Crystal record: Ta4WSe10 (R3m)

This crystal was built from Nb4WSe10 (R3m; itself a constructed crystal) by replacing Nb by Ta.

The geometry is from r2SCAN+rVV10 (our DFT code, 500 eV cutoff) under symmetry constraints. Values from rVV10 (our DFT code) follow a separate relaxation.

Computing times, on virtual CPUs of a shared AMD EPYC server
Method | k-points | One run
r2SCAN+rVV10 (our DFT code) | 11×11×11 | 4 min on 8 CPUs
r2SCAN+rVV10 (VASP) | 11×11×11 | not given
rVV10 (our DFT code) | 11×11×11 | 5.1 min on 4 CPUs
r2SCAN (our DFT code) | 11×11×11 | 3.2 min on 6 CPUs
One run is the wall time to compute the 15-atom cell from scratch, at fixed geometry with those k-points, plus any analysis of its bands, orbitals and charges, which differs between methods.

The density of states is a broadened average over interpolated bands, and can be 20% or more from the value at the Fermi level itself.

data_Ta4WSe10
_symmetry_space_group_name_H-M 'R3m'
_symmetry_Int_Tables_number 160
_cell_length_a 3.423
_cell_length_b 3.423
_cell_length_c 96.944
_cell_angle_alpha 90
_cell_angle_beta 90
_cell_angle_gamma 120
loop_
_atom_site_label
_atom_site_fract_x
_atom_site_fract_y
_atom_site_fract_z
Se1 0 0 0.9536
Se2 0 0 0.9192
Se3 0 0 0.7529
Se4 0 0 0.7194
Se5 0 0 0.5534
Se6 0 0 0.519
Se7 0 0 0.3538
Se8 0 0 0.3193
Se9 0 0 0.1533
Se10 0 0 0.1188
Ta1 0 0 0.0032
Ta2 0 0 0.8027
Ta3 0 0 0.6031
Ta4 0 0 0.2029
W1 0 0 0.4028

Property | Method and value
Formation energy (eV/atom) | r2SCAN+rVV10 gives −0.856, rVV10 gives −0.671
Volume per atom (Å³) | r2SCAN+rVV10 gives 21.86, rVV10 gives 22.52
Density of states within 0.4 eV of E_F (states/eV per atom) | r2SCAN+rVV10 gives 0.52, rVV10 gives 0.56

It has no band gap in r2SCAN+rVV10, and the states at the Fermi level are mainly Ta d and Se p.